Relaxed surfaces of C3Al4 (Fd-3m)

Miller indices refer to the conventional cell with roughly a = 8.6 Å. A slab's termination, or an adsorbate's site, needn't be the most stable one. Unless it was free, the lattice is the bulk crystal's, which may come from another functional.

A (311) slab (64 Al and 48 C atoms), relaxed in r2SCAN:
112
Lattice="10.4733 0 0 3.4911 11.5787 0 0 0 24.2334" pbc="T T F"
C 6.783 5.837 7.14
Al 7.128 4.047 7.597
Al 8.04 7.151 7.604
Al 5.917 1.078 7.818
Al 0.974 1.288 7.826
Al 2.79 7.053 7.826
Al 8.693 10.305 7.818
Al 2.019 4.148 7.905
Al 3.764 9.897 7.915
C 9.64 1.838 8.099
C 11.451 7.597 8.122
C 10.412 11.065 8.218
C 2.592 2.343 8.267
C 3.539 5.285 8.258
C 8.52 5.329 8.291
C 4.4 8.105 8.259
C 5.238 11.09 8.266
Al 5.297 6.292 8.545
Al 3.386 0.561 8.645
C 6.072 2.818 8.62
C 7.874 8.763 8.621
Al 8.62 0.397 8.882
Al 4.206 3.47 8.868
Al 9.567 3.576 8.914
Al 10.374 6.216 8.913
Al 5.959 9.253 8.874
Al 11.336 9.367 8.885
C 11.31 4.492 9.452
C 13.095 10.255 9.479
Al 1.778 2.734 10.142
Al 2.625 5.438 10.132
Al 3.565 8.493 10.138
Al 4.35 11.2 10.147
Al 7.942 5.502 10.205
Al 9.742 11.27 10.243
Al 7.086 2.584 10.359
Al 8.844 8.402 10.367
C 4.329 0.273 10.506
C 6.053 6.068 10.498
C 7.849 0.778 10.811
C 3.469 3.69 10.816
C 8.711 3.69 10.807
C 9.587 6.586 10.808
C 5.241 9.473 10.822
C 10.476 9.482 10.814
C 0.868 1.314 11.243
Al 10.349 4.778 11.267
C 2.629 7.105 11.256
Al 12.13 10.55 11.265
Al 9.44 1.891 11.463
Al 4.338 1.994 11.545
Al 11.197 7.676 11.463
Al 5.138 4.631 11.55
Al 6.098 7.768 11.557
Al 6.889 10.41 11.552
C 6.101 2.891 12.11
C 7.863 8.687 12.124
Al 7.076 1.168 12.681
Al 7.867 3.81 12.677
Al 8.826 6.948 12.683
Al 9.627 9.584 12.689
Al 2.767 3.902 12.77
Al 4.525 9.688 12.77
Al 1.834 1.029 12.968
C 11.336 4.474 12.977
Al 3.615 6.801 12.966
C 13.096 10.264 12.99
C 3.488 2.096 13.419
C 8.723 2.106 13.411
C 4.377 4.993 13.425
C 5.254 7.889 13.427
C 10.496 7.889 13.417
C 6.115 10.8 13.422
C 7.911 5.51 13.735
C 9.635 11.305 13.727
Al 5.121 3.176 13.866
Al 6.879 8.995 13.874
Al 4.222 0.308 13.991
Al 6.022 6.077 14.028
Al 9.614 0.378 14.086
Al 10.399 3.086 14.096
Al 11.339 6.141 14.102
Al 12.187 8.844 14.091
C 0.869 1.324 14.755
C 2.654 7.087 14.781
Al 2.628 2.212 15.349
Al 3.59 5.363 15.32
Al 4.397 8.003 15.319
Al 8.005 2.325 15.36
Al 9.759 8.109 15.365
Al 5.345 11.182 15.351
C 6.091 2.815 15.612
C 7.893 8.761 15.613
Al 10.578 11.018 15.588
Al 8.667 5.287 15.688
C 5.445 6.25 15.942
C 3.552 0.514 16.015
C 8.727 0.489 15.967
C 9.564 3.474 15.974
C 10.425 6.293 15.975
C 11.372 9.236 15.966
C 2.513 3.982 16.111
C 4.324 9.741 16.135
Al 10.2 1.682 16.319
Al 11.945 7.431 16.329
Al 5.271 1.274 16.415
Al 11.174 4.526 16.407
Al 12.991 10.291 16.408
Al 8.048 10.501 16.415
Al 5.925 4.427 16.63
Al 6.836 7.531 16.636
C 7.181 5.741 17.094

A (310) slab (64 Al and 48 C atoms), relaxed in r2SCAN:
112
Lattice="8.5514 0 0 0 13.521 0 0 0 24.8614" pbc="T T F"
C 7.418 11.147 6.724
Al 5.904 9.782 6.799
Al 6.395 2.637 7.356
Al 8.416 12.658 7.544
C 6.405 4.619 7.669
C 6.626 11.643 7.734
C 7.608 1.153 7.792
Al 4.484 4.41 7.838
Al 4.406 11.597 7.79
Al 8.296 4.915 7.934
C 5.618 8.308 7.977
Al 6.55 6.7 8.318
C 0.061 6.753 8.362
C 4.291 13.502 8.427
Al 2.015 6.9 8.473
Al 2.389 0.139 8.569
Al 6.229 13.48 8.555
Al 4.2 1.943 8.847
C 3.221 5.393 9.003
Al 0.08 8.656 8.977
C 2.071 8.762 9.037
Al 0.243 2.025 9.131
C 2.233 1.983 9.082
Al 4.131 8.895 9.085
C 1.124 12.284 9.075
Al 2.097 3.864 9.718
C 0.049 4.025 9.659
Al 2.201 10.669 9.678
C 4.265 10.84 9.73
Al 6.313 10.854 9.671
Al 6.55 4.151 9.774
Al 8.48 6.022 10.321
C 5.37 2.666 10.419
C 6.446 6.076 10.359
C 7.547 9.484 10.444
Al 4.386 12.742 10.364
C 6.426 12.805 10.444
Al 4.413 6.175 10.487
Al 8.466 12.909 10.56
C 4.267 8.111 11.044
Al 2.228 8.251 11.035
C 0.042 1.347 11.087
Al 2.102 1.45 11.065
Al 6.308 8.01 11.051
Al 6.558 1.216 11.157
Al 0.16 3.286 11.609
Al 4.162 10.072 11.609
C 2.179 3.384 11.726
C 1.079 6.76 11.778
C 2.144 10.145 11.758
Al 4.213 3.441 11.869
Al 0.13 10.204 11.922
C 3.242 13.506 11.851
C 4.302 5.404 12.39
Al 6.339 5.558 12.356
Al 6.535 12.283 12.396
Al 2.26 5.294 12.466
Al 2.064 12.019 12.505
C 0.027 12.173 12.472
Al 4.406 7.373 12.939
Al 8.489 0.615 12.992
C 7.518 4.071 13.01
C 6.455 0.672 13.136
C 6.42 7.432 13.104
C 5.355 10.818 13.084
Al 4.436 0.77 13.252
Al 8.438 7.505 13.252
Al 2.282 2.84 13.704
Al 6.377 2.606 13.796
C 4.317 2.709 13.775
Al 6.504 9.327 13.826
C 8.543 9.466 13.817
Al 2.033 9.567 13.811
Al 4.19 4.668 14.302
C 1.095 1.39 14.442
C 2.151 4.773 14.418
C 3.271 8.093 14.417
Al 0.137 11.402 14.374
Al 0.11 4.835 14.497
C 2.17 11.501 14.503
Al 4.205 11.556 14.541
Al 6.372 0.192 15.144
C 8.54 6.737 15.132
Al 2.274 13.426 15.088
C 4.324 0.031 15.202
Al 2.037 6.723 15.19
Al 6.476 6.908 15.183
Al 4.518 2.031 15.73
C 6.509 2.073 15.779
C 5.4 5.293 15.786
Al 8.406 8.682 15.777
C 6.347 8.816 15.825
Al 4.356 8.921 15.884
C 7.497 12.184 15.858
Al 8.476 2.113 16.015
Al 6.665 3.917 16.292
Al 1.953 4.097 16.306
C 0.015 4.075 16.434
Al 6.29 10.678 16.388
C 4.337 10.824 16.5
Al 2.275 10.877 16.543
C 1.342 9.269 16.884
Al 4.021 12.662 16.927
Al 0.209 13.168 17.024
C 3.332 2.903 17.069
C 2.351 5.934 17.127
Al 0.131 5.98 17.071
C 2.129 12.958 17.193
Al 4.141 4.92 17.317
Al 2.119 1.419 17.506
C 3.142 6.431 18.138
Al 1.629 7.795 18.062

A (100) slab (48 Al and 36 C atoms), relaxed in r2SCAN:
84
Lattice="8.5514 0 0 0 8.5514 0 0 0 26.7471" pbc="T T F"
C 7.482 1.069 7.703
C 2.239 2.177 8.03
Al 0.261 2.398 8.037
C 0.04 4.376 8.034
C 6.374 6.314 8.034
Al 6.153 8.292 8.037
C 4.175 8.512 8.03
Al 2.237 0.184 8.09
Al 4.177 1.954 8.09
Al 2.113 4.249 8.132
Al 6.598 4.376 8.093
Al 8.367 6.313 8.093
Al 4.301 6.44 8.132
C 5.321 3.23 9.104
C 1.092 7.459 9.104
C 0.018 2.152 10.13
Al 2.063 2.257 10.097
Al 0.122 4.198 10.101
Al 6.292 6.491 10.101
Al 4.35 8.432 10.097
C 6.396 8.538 10.13
Al 8.429 0.119 10.165
Al 6.536 2.019 10.165
C 2.135 4.269 10.215
C 4.278 6.42 10.215
Al 4.16 4.395 10.278
Al 2.254 6.294 10.278
C 3.207 1.069 11.263
C 7.482 5.345 11.263
Al 6.522 0.107 12.197
Al 8.443 2.031 12.197
Al 2.238 4.377 12.238
Al 4.176 6.312 12.238
C 6.419 2.14 12.271
C 4.283 4.276 12.316
C 2.13 6.413 12.316
C 8.546 8.549 12.271
Al 4.389 2.241 12.395
Al 6.32 4.172 12.409
Al 0.093 6.517 12.409
Al 2.024 8.448 12.395
C 1.051 3.207 13.374
C 5.362 7.482 13.374
Al 6.32 2.241 14.338
Al 0.093 8.448 14.338
C 2.13 0.001 14.431
C 4.283 2.137 14.431
Al 4.389 4.172 14.352
Al 2.024 6.517 14.352
Al 4.176 0.102 14.509
Al 2.238 2.036 14.509
C 6.419 4.273 14.476
Al 8.443 4.383 14.55
Al 6.522 6.306 14.55
C 8.546 6.416 14.476
C 7.482 1.069 15.484
C 3.207 5.345 15.484
Al 2.254 0.12 16.469
Al 4.16 2.018 16.469
C 2.135 2.145 16.532
C 4.278 8.545 16.532
Al 0.122 2.216 16.646
C 0.018 4.262 16.617
Al 6.536 4.395 16.582
Al 8.429 6.295 16.582
C 6.396 6.427 16.617
Al 6.292 8.474 16.646
Al 2.063 4.156 16.65
Al 4.35 6.533 16.65
C 5.321 3.183 17.643
C 1.092 7.506 17.643
Al 2.113 2.164 18.615
Al 4.301 8.525 18.615
C 6.374 0.1 18.713
Al 8.367 0.1 18.654
C 0.04 2.038 18.713
Al 6.598 2.038 18.654
Al 0.261 4.016 18.71
C 2.239 4.237 18.717
Al 4.177 4.46 18.657
Al 2.237 6.229 18.657
C 4.175 6.453 18.717
Al 6.153 6.673 18.71
C 7.482 5.345 19.044
